Relaxed structures: P21/c Ag2SiS3(001) on Pn-3m SiC2N4(110)

3 cells of Ag2SiS3(001) on 2 of SiC2N4(110), with [010] along [001]; the film is strained by +0.4% and −5.0% in the plane and +3.1% along its normal. The learned potential PET-MAD placed the film on the substrate, for up to three pairs of terminations. DFT then relaxed up to 6 Å on each side of the interface, with the rest of the substrate held and the rest of the film rigid, and the same atoms of each slab alone.

The interface (48 Ag, 32 C, 64 N, 72 S and 40 Si atoms), relaxed in r2SCAN+rVV10:
256
Lattice="6.6394 0 0 0 18.7791 0 0 0 56" pbc="T T F"
N 1.834 4.974 6.543
N 1.834 14.364 6.543
C 1.459 5.056 7.66
C 1.459 14.445 7.66
N 1.134 5.14 8.885
N 1.134 14.53 8.885
N 4.663 1.501 9.766
N 4.663 10.89 9.766
C 5.068 2.673 9.882
N 5.458 6.465 9.905
C 5.068 12.062 9.882
N 5.458 15.854 9.905
N 5.552 3.739 9.953
Si 6.593 5.148 9.989
N 5.552 13.129 9.953
Si 6.593 14.538 9.989
C 4.733 7.362 10.119
C 4.733 16.752 10.119
N 3.877 8.237 10.364
N 3.877 17.627 10.364
Si 3.689 0.442 10.518
Si 3.689 9.832 10.518
N 2.428 1.003 11.419
N 2.428 10.392 11.419
N 0.524 5.235 11.579
N 0.524 14.624 11.579
C 1.696 0.453 12.243
C 1.696 9.843 12.243
C 1.457 4.982 12.305
C 1.457 14.372 12.305
N 0.966 0 13.051
N 2.354 4.695 13.051
N 0.966 9.389 13.051
N 2.354 14.084 13.051
Si 0 0 14.417
N 5.674 1.366 14.417
C 4.98 2.347 14.417
N 4.286 3.329 14.417
Si 3.32 4.695 14.417
N 4.286 6.061 14.417
C 4.98 7.042 14.417
N 5.674 8.024 14.417
Si 0 9.389 14.417
N 5.674 10.755 14.417
C 4.98 11.737 14.417
N 4.286 12.718 14.417
Si 3.32 14.084 14.417
N 4.286 15.45 14.417
C 4.98 16.432 14.417
N 5.674 17.413 14.417
N 0.966 0 15.783
N 2.354 4.695 15.783
N 0.966 9.389 15.783
N 2.354 14.084 15.783
C 1.66 0 16.764
C 1.66 4.695 16.764
C 1.66 9.389 16.764
C 1.66 14.084 16.764
N 2.354 0 17.745
N 0.966 4.695 17.745
N 2.354 9.389 17.745
N 0.966 14.084 17.745
Si 3.32 0 19.111
N 4.286 1.366 19.111
C 4.98 2.347 19.111
N 5.674 3.329 19.111
Si 0 4.695 19.111
N 5.674 6.061 19.111
C 4.98 7.042 19.111
N 4.286 8.024 19.111
Si 3.32 9.389 19.111
N 4.286 10.755 19.111
C 4.98 11.737 19.111
N 5.674 12.718 19.111
Si 0 14.084 19.111
N 5.674 15.45 19.111
C 4.98 16.432 19.111
N 4.286 17.413 19.111
N 2.329 0.084 20.462
N 1.02 4.599 20.488
N 2.318 9.376 20.454
N 0.971 14.133 20.47
C 1.232 9.333 20.993
C 1.936 4.144 21.121
C 1.978 13.973 21.111
C 1.453 18.39 21.143
N 0.145 9.306 21.513
N 2.997 13.848 21.745
N 2.821 3.652 21.805
N 0.543 17.961 21.812
Si 4.31 3.805 22.543
N 4.997 7.643 22.775
C 4.873 6.477 22.95
Si 5.991 9.06 23.03
N 4.751 5.262 23.137
N 4.929 10.372 23.192
N 4.92 2.45 23.259
Si 3.446 13.809 23.396
N 4.974 14.558 23.515
Si 0.179 17.852 23.478
C 5.681 1.555 23.592
C 4.249 11.286 23.555
C 5.215 15.736 23.597
N 5.429 16.928 23.686
N 6.433 0.685 23.949
N 3.537 12.218 23.909
N 2.336 14.829 24.233
C 1.911 15.959 24.22
N 0.37 8.692 24.252
N 1.488 17.112 24.281
C 1.528 9.045 24.617
N 2.618 9.311 24.997
Ag 2.918 10.576 26.759
Ag 2.51 17.326 27.105
Ag 2.536 4.88 27.169
S 4.344 0.091 27.32
S 4.352 6.422 27.36
S 4.315 12.508 27.355
S 0.682 3.341 27.498
S 0.645 15.786 27.523
S 0.482 9.533 27.717
Ag 6.555 5.661 28.227
Ag 6.585 11.891 28.164
Ag 6.537 18.085 28.211
S 3.821 2.982 29.031
S 3.807 15.453 28.982
S 3.73 9.299 29.075
Si 3.739 0.824 29.196
Si 3.719 7.141 29.23
Si 3.729 13.284 29.19
Si 1.655 2.809 29.287
Si 1.653 15.277 29.3
Si 1.569 9.079 29.399
S 1.589 0.664 29.567
S 1.582 13.14 29.588
S 1.594 6.918 29.669
Ag 5.298 4.168 30.645
Ag 5.317 10.427 30.624
Ag 5.279 16.611 30.614
S 4.716 0.246 30.964
S 4.706 6.557 30.998
S 4.676 12.803 31.011
S 1.08 3.747 31.073
S 1.086 16.268 31.064
S 1.068 10.023 31.209
Ag 6.32 1.85 32.199
Ag 6.32 8.11 32.199
Ag 6.32 14.37 32.199
Ag 2.988 5.059 32.314
Ag 2.988 11.319 32.314
Ag 2.988 17.579 32.314
S 4.439 3.19 33.437
S 4.439 9.45 33.437
S 4.439 15.709 33.437
S 1.401 0.412 33.479
S 1.401 6.671 33.479
S 1.401 12.931 33.479
Ag 2.036 2.769 33.967
Ag 2.036 9.029 33.967
Ag 2.036 15.288 33.967
S 4.927 0.02 34.92
S 4.927 6.28 34.92
S 4.927 12.54 34.92
Si 5.026 4.139 35.207
Si 5.026 10.399 35.207
Si 5.026 16.658 35.207
Si 0.434 6.137 35.255
Si 0.434 12.396 35.255
Si 0.434 18.656 35.255
S 0.532 3.996 35.542
S 0.532 10.255 35.542
S 0.532 16.515 35.542
Ag 3.425 1.246 36.492
Ag 3.425 7.506 36.492
Ag 3.425 13.766 36.492
S 1.023 0.826 37.025
S 4.057 3.602 36.98
S 1.023 7.086 37.025
S 4.057 9.862 36.98
S 1.023 13.345 37.025
S 4.057 16.122 36.98
Ag 2.464 5.209 38.145
Ag 2.464 11.468 38.145
Ag 2.464 17.728 38.145
Ag 5.779 2.173 38.263
Ag 5.779 8.433 38.263
Ag 5.779 14.693 38.263
S 4.344 0.289 39.385
S 0.737 3.773 39.428
S 4.344 6.548 39.385
S 0.737 10.033 39.428
S 4.344 12.808 39.385
S 0.737 16.293 39.428
Ag 0.118 6.143 39.893
Ag 0.118 12.402 39.893
Ag 0.118 18.662 39.893
S 3.855 3.386 40.858
S 3.855 9.645 40.858
S 3.855 15.905 40.858
Si 3.749 1.249 41.151
Si 1.713 3.226 41.196
Si 3.749 7.508 41.151
Si 1.713 9.485 41.196
Si 3.749 13.768 41.151
Si 1.713 15.745 41.196
S 1.606 1.09 41.488
S 1.606 7.349 41.488
S 1.606 13.609 41.488
Ag 5.339 4.598 42.451
Ag 5.339 10.858 42.451
Ag 5.339 17.118 42.451
S 4.721 0.705 42.923
S 4.721 6.964 42.923
S 4.721 13.224 42.923
S 1.113 4.189 42.957
S 1.113 10.448 42.957
S 1.113 16.708 42.957
Ag 6.32 2.314 44.086
Ag 6.32 8.573 44.086
Ag 6.32 14.833 44.086
Ag 2.988 5.523 44.201
Ag 2.988 11.783 44.201
Ag 2.988 18.042 44.201
S 4.42 3.636 45.316
S 4.42 9.895 45.316
S 4.42 16.155 45.316
S 1.386 0.844 45.423
S 1.386 7.104 45.423
S 1.386 13.364 45.423
Ag 2.005 3.231 45.727
Ag 2.005 9.491 45.727
Ag 2.005 15.75 45.727
S 4.917 0.463 46.822
S 4.917 6.723 46.822
S 4.917 12.983 46.822
Si 4.989 4.583 47.097
Si 4.989 10.843 47.097
Si 4.989 17.103 47.097
Si 0.416 0.284 47.203
Si 0.416 6.544 47.203
Si 0.416 12.803 47.203
S 0.513 4.392 47.342
S 0.513 10.651 47.342
S 0.513 16.911 47.342
Ag 3.202 1.808 48.177
Ag 3.202 8.067 48.177
Ag 3.202 14.327 48.177
S 4.028 4.072 48.888
S 4.028 10.332 48.888
S 4.028 16.591 48.888
S 1.035 0.985 49.075
S 1.035 7.245 49.075
S 1.035 13.505 49.075
Ag 5.905 2.581 49.226
Ag 5.905 8.841 49.226
Ag 5.905 15.1 49.226

The slab of Pn-3m SiC2N4(110) alone (32 C, 64 N and 16 Si atoms), relaxed in r2SCAN+rVV10:
112
Lattice="6.6394 0 0 0 18.7791 0 0 0 32" pbc="T T F"
N 1.834 4.974 6.613
N 1.834 14.364 6.613
C 1.459 5.056 7.73
C 1.459 14.445 7.73
N 1.134 5.14 8.954
N 1.134 14.53 8.954
N 4.663 1.501 9.836
N 4.663 10.89 9.836
C 5.068 2.673 9.951
N 5.552 3.739 10.022
N 5.458 6.465 9.974
C 5.068 12.062 9.951
N 5.552 13.129 10.022
N 5.458 15.854 9.974
Si 6.593 5.148 10.058
Si 6.593 14.538 10.058
C 4.733 7.362 10.189
C 4.733 16.752 10.189
N 3.877 8.237 10.433
N 3.877 17.627 10.433
Si 3.689 0.442 10.587
Si 3.689 9.832 10.587
N 2.428 1.003 11.488
N 2.428 10.392 11.488
N 0.524 5.235 11.649
N 0.524 14.624 11.649
C 1.696 0.453 12.312
C 1.696 9.843 12.312
C 1.457 4.982 12.374
C 1.457 14.372 12.374
N 0.966 0 13.12
N 2.354 4.695 13.12
N 0.966 9.389 13.12
N 2.354 14.084 13.12
Si 0 0 14.486
N 5.674 1.366 14.486
C 4.98 2.347 14.486
N 4.286 3.329 14.486
Si 3.32 4.695 14.486
N 4.286 6.061 14.486
C 4.98 7.042 14.486
N 5.674 8.024 14.486
Si 0 9.389 14.486
N 5.674 10.755 14.486
C 4.98 11.737 14.486
N 4.286 12.718 14.486
Si 3.32 14.084 14.486
N 4.286 15.45 14.486
C 4.98 16.432 14.486
N 5.674 17.413 14.486
N 0.966 0 15.852
N 2.354 4.695 15.852
N 0.966 9.389 15.852
N 2.354 14.084 15.852
C 1.66 0 16.833
C 1.66 4.695 16.833
C 1.66 9.389 16.833
C 1.66 14.084 16.833
N 2.354 0 17.815
N 0.966 4.695 17.815
N 2.354 9.389 17.815
N 0.966 14.084 17.815
Si 3.32 0 19.181
N 4.286 1.366 19.181
C 4.98 2.347 19.181
N 5.674 3.329 19.181
Si 0 4.695 19.181
N 5.674 6.061 19.181
C 4.98 7.042 19.181
N 4.286 8.024 19.181
Si 3.32 9.389 19.181
N 4.286 10.755 19.181
C 4.98 11.737 19.181
N 5.674 12.718 19.181
Si 0 14.084 19.181
N 5.674 15.45 19.181
C 4.98 16.432 19.181
N 4.286 17.413 19.181
N 2.343 0.069 20.544
N 2.303 9.417 20.514
N 0.974 14.111 20.541
N 0.993 4.647 20.569
C 1.246 9.672 21.046
C 1.932 4.353 21.242
C 1.959 14.12 21.224
C 1.358 18.533 21.156
N 0.189 9.949 21.569
N 0.35 18.25 21.763
N 2.864 3.955 21.929
N 2.96 14.144 21.906
N 5.047 8.168 22.636
Si 4.253 4.317 22.728
C 4.966 6.992 22.726
N 4.959 5.754 22.785
Si 6.11 9.509 23.084
N 5.084 3.019 23.29
Si 6.543 18.185 23.402
C 5.708 2.013 23.575
N 1.948 7.02 23.588
N 5.081 10.783 23.564
Si 3.242 14.14 23.589
N 5.014 17.482 23.551
C 4.806 16.292 23.709
C 4.331 11.681 23.814
N 6.365 1.055 23.892
C 1.292 7.962 23.872
N 4.607 15.12 23.89
N 3.55 12.578 24.117
N 0.572 8.99 24.193
N 1.931 14.999 24.322
C 1.486 16.125 24.262
N 1.041 17.265 24.274

The strained slab of P21/c Ag2SiS3(001) alone (48 Ag, 72 S and 24 Si atoms), relaxed in r2SCAN+rVV10:
144
Lattice="6.6394 0 0 0 18.7791 0 0 0 35.84" pbc="T T F"
Ag 2.542 4.783 6.859
Ag 2.543 11.043 6.859
Ag 2.544 17.301 6.859
S 4.343 0.091 7.07
S 4.342 6.352 7.071
S 4.343 12.612 7.071
S 0.662 3.275 7.228
S 0.663 9.534 7.229
S 0.664 15.793 7.229
Ag 6.538 5.569 7.933
Ag 6.538 11.828 7.934
Ag 6.539 18.087 7.933
S 3.801 2.973 8.767
S 3.802 9.233 8.768
S 3.802 15.493 8.769
Si 3.723 0.815 8.934
Si 3.722 7.075 8.935
Si 3.722 13.335 8.935
Si 1.635 2.789 9.022
Si 1.636 9.049 9.023
Si 1.636 15.308 9.023
S 1.575 0.648 9.32
S 1.575 6.907 9.322
S 1.575 13.167 9.322
Ag 5.283 4.14 10.374
Ag 5.283 10.4 10.376
Ag 5.283 16.66 10.376
S 4.681 0.268 10.723
S 4.682 6.527 10.723
S 4.682 12.787 10.723
S 1.066 3.749 10.801
S 1.066 10.009 10.801
S 1.066 16.269 10.801
Ag 6.296 1.845 11.916
Ag 6.296 8.105 11.916
Ag 6.296 14.365 11.916
Ag 2.964 5.055 12.031
Ag 2.964 11.314 12.031
Ag 2.964 17.574 12.031
S 1.378 0.407 13.197
S 4.415 3.185 13.154
S 1.378 6.667 13.197
S 4.415 9.445 13.154
S 1.378 12.926 13.197
S 4.415 15.705 13.154
Ag 2.012 2.764 13.685
Ag 2.012 9.024 13.685
Ag 2.012 15.284 13.685
S 4.904 0.015 14.638
S 4.904 6.275 14.638
S 4.904 12.535 14.638
Si 5.003 4.134 14.924
Si 5.003 10.394 14.924
Si 5.003 16.654 14.924
Si 0.41 6.132 14.973
Si 0.41 12.392 14.973
Si 0.41 18.651 14.973
S 0.509 3.991 15.259
S 0.509 10.251 15.259
S 0.509 16.51 15.259
Ag 3.401 1.242 16.21
Ag 3.401 7.501 16.21
Ag 3.401 13.761 16.21
S 1 0.821 16.742
S 4.034 3.597 16.698
S 1 7.081 16.742
S 4.034 9.857 16.698
S 1 13.341 16.742
S 4.034 16.117 16.698
Ag 2.44 5.204 17.863
Ag 2.44 11.463 17.863
Ag 2.44 17.723 17.863
Ag 5.755 2.168 17.98
Ag 5.755 8.428 17.98
Ag 5.755 14.688 17.98
S 4.321 0.284 19.103
S 0.713 3.769 19.146
S 4.321 6.543 19.103
S 0.713 10.028 19.146
S 4.321 12.803 19.103
S 0.713 16.288 19.146
Ag 0.094 6.138 19.611
Ag 0.094 12.398 19.611
Ag 0.094 18.657 19.611
S 3.831 3.381 20.576
S 3.831 9.641 20.576
S 3.831 15.9 20.576
Si 3.725 1.244 20.868
Si 1.689 3.221 20.914
Si 3.725 7.503 20.868
Si 1.689 9.481 20.914
Si 3.725 13.763 20.868
Si 1.689 15.74 20.914
S 1.582 1.085 21.206
S 1.582 7.344 21.206
S 1.582 13.604 21.206
Ag 5.315 4.594 22.169
Ag 5.315 10.853 22.169
Ag 5.315 17.113 22.169
S 4.697 0.7 22.641
S 4.697 6.959 22.641
S 4.697 13.219 22.641
S 1.089 4.184 22.675
S 1.089 10.444 22.675
S 1.089 16.703 22.675
Ag 6.296 2.309 23.803
Ag 6.296 8.569 23.803
Ag 6.296 14.828 23.803
Ag 2.964 5.518 23.919
Ag 2.964 11.778 23.919
Ag 2.964 18.038 23.919
S 4.396 3.631 25.033
S 4.396 9.891 25.033
S 4.396 16.15 25.033
S 1.362 0.84 25.141
S 1.362 7.099 25.141
S 1.362 13.359 25.141
Ag 1.981 3.226 25.445
Ag 1.981 9.486 25.445
Ag 1.981 15.745 25.445
S 4.893 0.458 26.539
S 4.893 6.718 26.539
S 4.893 12.978 26.539
Si 4.965 4.579 26.814
Si 4.965 10.838 26.814
Si 4.965 17.098 26.814
Si 0.392 0.279 26.92
Si 0.392 6.539 26.92
Si 0.392 12.799 26.92
S 0.489 4.387 27.06
S 0.489 10.647 27.06
S 0.489 16.906 27.06
Ag 3.178 1.803 27.895
Ag 3.178 8.063 27.895
Ag 3.178 14.322 27.895
S 4.004 4.067 28.606
S 4.004 10.327 28.606
S 4.004 16.587 28.606
S 1.011 0.98 28.792
S 1.011 7.24 28.792
S 1.011 13.5 28.792
Ag 5.881 2.576 28.943
Ag 5.881 8.836 28.943
Ag 5.881 15.095 28.943
